Relaxed structures: P63/mmc Er(10-10) on R-3m CdCl2(0001)

8 cells of Er(10-10) on 12 of CdCl2(0001), with [1-216] along [1-210]; the film is strained by +0.7% and −3.4% in the plane and +0.9% along its normal. The learned potential PET-MAD placed the film on the substrate, for up to three pairs of terminations. DFT then relaxed up to 6 Å on each side of the interface, with the rest of the substrate held and the rest of the film rigid, and the same atoms of each slab alone.

The interface (Cd48Cl96Er64), relaxed in r2SCAN+rVV10:
208
Lattice="-11.5204 0 0 3.8401 -13.3026 0 0 0 48" pbc="T T F"
Cl -5.763 -12.196 7.085
Cl -1.923 -12.196 7.085
Cl 1.917 -12.196 7.085
Cl -7.683 -8.87 7.085
Cl -3.843 -8.87 7.085
Cl -0.003 -8.87 7.085
Cl -9.603 -5.545 7.085
Cl -5.763 -5.545 7.085
Cl -1.923 -5.545 7.085
Cl -7.683 -2.219 7.085
Cl -3.843 -2.219 7.085
Cl -0.003 -2.219 7.085
Cd -5.762 -9.978 8.529
Cd -1.922 -9.978 8.529
Cd 1.918 -9.978 8.529
Cd -7.682 -6.652 8.529
Cd -3.842 -6.652 8.529
Cd -0.002 -6.652 8.529
Cd -9.602 -3.326 8.529
Cd -5.762 -3.326 8.529
Cd -1.922 -3.326 8.529
Cd -7.682 -0.001 8.529
Cd -3.842 -0.001 8.529
Cd -0.002 -0.001 8.529
Cl -7.683 -11.086 9.964
Cl -3.843 -11.086 9.964
Cl -0.002 -11.086 9.964
Cl -5.763 -7.76 9.964
Cl -1.923 -7.76 9.964
Cl 1.918 -7.76 9.964
Cl -7.683 -4.435 9.964
Cl -3.843 -4.435 9.964
Cl -0.002 -4.435 9.964
Cl -9.603 -1.109 9.964
Cl -5.763 -1.109 9.964
Cl -1.923 -1.109 9.964
Cl -5.76 -9.977 12.926
Cl -1.92 -9.977 12.926
Cl 1.92 -9.977 12.926
Cl -7.68 -6.651 12.926
Cl -3.84 -6.651 12.926
Cl 0 -6.651 12.926
Cl -9.6 -3.326 12.926
Cl -5.76 -3.326 12.926
Cl -1.92 -3.326 12.926
Cl -7.68 0 12.926
Cl -3.84 0 12.926
Cl 0 0 12.926
Cd -7.68 -11.085 14.365
Cd -3.84 -11.085 14.365
Cd 0 -11.085 14.365
Cd -5.76 -7.76 14.365
Cd -1.92 -7.76 14.365
Cd 1.92 -7.76 14.365
Cd -7.68 -4.434 14.365
Cd -3.84 -4.434 14.365
Cd 0 -4.434 14.365
Cd -9.6 -1.109 14.365
Cd -5.76 -1.109 14.365
Cd -1.92 -1.109 14.365
Cl -5.76 -12.194 15.805
Cl -1.92 -12.194 15.805
Cl 1.92 -12.194 15.805
Cl -7.68 -8.868 15.805
Cl -3.84 -8.868 15.805
Cl 0 -8.868 15.805
Cl -9.6 -5.543 15.805
Cl -5.76 -5.543 15.805
Cl -1.92 -5.543 15.805
Cl -7.68 -2.217 15.805
Cl -3.84 -2.217 15.805
Cl 0 -2.217 15.805
Cl -7.68 -11.085 18.718
Cl -3.84 -11.085 18.718
Cl 0 -11.085 18.718
Cl -5.76 -7.76 18.718
Cl -1.92 -7.76 18.718
Cl 1.92 -7.76 18.718
Cl -7.68 -4.434 18.718
Cl -3.84 -4.434 18.718
Cl 0 -4.434 18.718
Cl -9.6 -1.109 18.718
Cl -5.76 -1.109 18.718
Cl -1.92 -1.109 18.718
Cd -5.76 -12.194 20.157
Cd -1.92 -12.194 20.157
Cd 1.92 -12.194 20.157
Cd -7.68 -8.868 20.157
Cd -3.84 -8.868 20.157
Cd 0 -8.868 20.157
Cd -9.6 -5.543 20.157
Cd -5.76 -5.543 20.157
Cd -1.92 -5.543 20.157
Cd -7.68 -2.217 20.157
Cd -3.84 -2.217 20.157
Cd 0 -2.217 20.157
Cl -5.76 -9.977 21.597
Cl -1.92 -9.977 21.597
Cl 1.92 -9.977 21.597
Cl -7.68 -6.651 21.597
Cl -3.84 -6.651 21.597
Cl 0 -6.651 21.597
Cl -9.6 -3.326 21.597
Cl -5.76 -3.326 21.597
Cl -1.92 -3.326 21.597
Cl -7.68 0 21.597
Cl -3.84 0 21.597
Cl 0 0 21.597
Cl -3.793 -2.16 24.123
Cl 2.133 -12.091 24.242
Cl -7.591 -8.889 24.176
Cl -0.877 -4.867 24.24
Cl -7.343 -2.332 24.5
Cl 0.012 -9.241 24.683
Cl -5.717 -11.818 24.859
Cl -6.386 -5.706 24.898
Cd 0.218 -13.253 25.116
Cl -2.101 -12.358 25.353
Cl -3.113 -7.862 25.548
Cd -0.622 -6.927 25.517
Cd -8.549 -4.278 25.531
Cd -8.957 -0.745 25.456
Cd -2.204 -3.374 25.835
Cd 2.457 -10.113 25.86
Cl -10.548 -2.643 25.937
Cd -5.901 -8.188 26.04
Cl -9.635 -6.469 26.05
Cd -2.001 -10.041 26.221
Cd -4.477 -4.685 26.207
Cl -2.027 -0.948 27.062
Cd -6.297 -10.768 27.237
Cd -8.058 -7.95 27.865
Cl -7.289 -3.935 27.92
Cl -1.21 -5.628 27.98
Cl -8.123 -0.522 27.967
Cl -0.427 -8.974 28.06
Cd 2.666 -10.536 28.623
Cl -0.947 -12.657 28.804
Cl -3.444 -10.269 28.891
Cl -4.684 -6.381 28.891
Cl -3.865 -2.822 29.036
Cl -7.509 -13.274 29.331
Cl 1.765 -6.242 29.424
Cl -10.549 -3.123 29.376
Er -5.834 -8.89 29.687
Er -2.454 -0.445 29.735
Er -5.112 -12.233 30.013
Er -7.053 -5.591 30.039
Er -1.543 -3.902 30.046
Er -7.979 -2.293 30.077
Er 0.18 -10.56 30.242
Er -0.685 -7.228 30.181
Er -8.944 -8.179 31.205
Er -1.832 -13.086 31.338
Er -8.19 -11.395 31.421
Er -3.865 -6.392 31.416
Er -2.936 -9.723 31.484
Er -4.752 -3.058 31.464
Er -11.054 -1.442 31.508
Er -10.064 -4.753 31.569
Er -8.382 -0.558 33.107
Er 0.745 -12.31 33.199
Er -5.554 -10.529 33.168
Er -0.155 -8.867 33.185
Er -6.456 -7.278 33.183
Er -1.202 -5.503 33.177
Er -7.419 -3.942 33.15
Er -2.124 -2.213 33.218
Er -2.367 -11.385 34.319
Er -7.63 -13.035 34.397
Er -8.643 -9.75 34.392
Er -3.301 -8.054 34.403
Er -9.556 -6.439 34.357
Er -4.308 -4.75 34.376
Er -10.498 -3.07 34.433
Er -5.296 -1.421 34.382
Er -5.009 -12.225 36.394
Er 0.271 -10.563 36.394
Er -5.969 -8.9 36.394
Er -0.689 -7.237 36.394
Er -6.929 -5.574 36.394
Er -1.649 -3.911 36.394
Er -7.889 -2.248 36.394
Er -2.609 -0.586 36.394
Er -1.89 -13.055 37.536
Er -8.13 -11.392 37.536
Er -2.85 -9.729 37.536
Er -9.091 -8.066 37.536
Er -3.81 -6.403 37.536
Er -10.05 -4.74 37.536
Er -4.77 -3.078 37.536
Er -11.01 -1.415 37.536
Er 0.75 -12.226 39.502
Er -5.49 -10.563 39.502
Er -0.21 -8.901 39.502
Er -6.45 -7.238 39.502
Er -1.17 -5.575 39.502
Er -7.411 -3.912 39.502
Er -2.13 -2.249 39.502
Er -8.371 -0.587 39.502
Er -7.651 -13.058 40.69
Er -2.371 -11.396 40.69
Er -8.611 -9.733 40.69
Er -3.331 -8.07 40.69
Er -9.571 -6.407 40.69
Er -4.291 -4.744 40.69
Er -10.531 -3.081 40.69
Er -5.251 -1.418 40.69

The strained slab of P63/mmc Er(10-10) alone (Er64), relaxed in r2SCAN+rVV10:
64
Lattice="-11.5204 0 0 3.8401 -13.3026 0 0 0 24" pbc="T T F"
Er -5.055 -12.408 6.886
Er 0.225 -10.745 6.886
Er -6.015 -9.082 6.886
Er -0.734 -7.419 6.886
Er -6.975 -5.757 6.886
Er -1.693 -4.093 6.886
Er -7.935 -2.431 6.886
Er -2.654 -0.768 6.886
Er -1.935 -13.239 8.028
Er -8.175 -11.576 8.028
Er -2.895 -9.914 8.028
Er -9.135 -8.251 8.029
Er -3.855 -6.588 8.028
Er -10.095 -4.925 8.029
Er -4.815 -3.262 8.027
Er -11.055 -1.599 8.029
Er 0.705 -12.408 9.878
Er -5.535 -10.745 9.879
Er -0.255 -9.082 9.879
Er -6.495 -7.42 9.878
Er -1.215 -5.757 9.879
Er -7.455 -4.094 9.879
Er -2.175 -2.431 9.878
Er -8.415 -0.768 9.879
Er -7.695 -13.239 11.009
Er -2.415 -11.576 11.009
Er -8.655 -9.913 11.009
Er -3.375 -8.251 11.009
Er -9.615 -6.588 11.009
Er -4.335 -4.925 11.009
Er -10.575 -3.262 11.009
Er -5.295 -1.599 11.009
Er -5.054 -12.41 13.069
Er 0.227 -10.747 13.069
Er -6.014 -9.084 13.069
Er -0.733 -7.421 13.069
Er -6.974 -5.759 13.069
Er -1.693 -4.096 13.069
Er -7.934 -2.433 13.069
Er -2.654 -0.77 13.069
Er -1.935 -13.239 14.212
Er -8.175 -11.576 14.212
Er -2.895 -9.914 14.212
Er -9.135 -8.251 14.212
Er -3.855 -6.588 14.212
Er -10.095 -4.925 14.212
Er -4.815 -3.262 14.212
Er -11.055 -1.599 14.212
Er 0.705 -12.411 16.177
Er -5.535 -10.748 16.177
Er -0.255 -9.085 16.177
Er -6.495 -7.422 16.177
Er -1.215 -5.76 16.177
Er -7.455 -4.097 16.177
Er -2.175 -2.434 16.177
Er -8.415 -0.771 16.177
Er -7.696 -13.243 17.365
Er -2.416 -11.58 17.365
Er -8.656 -9.917 17.365
Er -3.376 -8.254 17.365
Er -9.616 -6.591 17.365
Er -4.336 -4.929 17.365
Er -10.576 -3.266 17.365
Er -5.296 -1.603 17.365
